Relaxed crystal structures

Sc3Ti2Ge3 (P63/mcm), relaxed in PBEsol:
{"group": "P6_3/mcm", "cell": {"a": 7.762, "c": 5.434}, "sites": [["Ti", "4d", "1/3", "2/3", 0], ["Sc", "6g", 0.2429, 0, 0.25], ["Ge", "6g", 0.6002, 0, 0.25]]}

Sc2Ti3Ge3 (P63/mcm), relaxed in r2SCAN:
{"group": "P6_3/mcm", "cell": {"a": 7.672, "c": 5.522}, "sites": [["Sc", "4d", "1/3", "2/3", 0], ["Ti", "6g", 0.2459, 0, 0.25], ["Ge", "6g", 0.6185, 0, 0.25]]}

YTiGe (P4/nmm), relaxed in PBEsol:
{"group": "P4/nmm", "origin": 2, "cell": {"a": 4.011, "c": 7.589}, "sites": [["Ti", "2a", 0.75, 0.25, 0], ["Y", "2c", 0.25, 0.25, 0.6563], ["Ge", "2c", 0.25, 0.25, 0.243]]}

Sc3Ti2Ge3 (Cmcm), relaxed in r2SCAN:
{"group": "Cmcm", "cell": {"a": 3.925, "b": 11.728, "c": 13.316}, "sites": [["Sc", "8f", 0, 0.4392, 0.1203], ["Sc", "4c", 0, 0.1564, 0.25], ["Ti", "8f", 0, 0.7268, 0.0778], ["Ge", "8f", 0, 0.0949, 0.0424], ["Ge", "4c", 0, 0.8435, 0.25]]}

Sc3Ti2Ge3 (Pnma), relaxed in r2SCAN:
{"group": "Pnma", "cell": {"a": 10.371, "b": 8.194, "c": 7.101}, "sites": [["Sc", "8d", 0.0697, 0.0484, 0.6973], ["Sc", "4c", 0.2929, 0.25, 0.8492], ["Ti", "4c", 0.2354, 0.25, 0.3222], ["Ti", "4c", 0.5046, 0.25, 0.4714], ["Ge", "8d", 0.3304, 0.0092, 0.5644], ["Ge", "4c", 0.9844, 0.25, 0.4053]]}
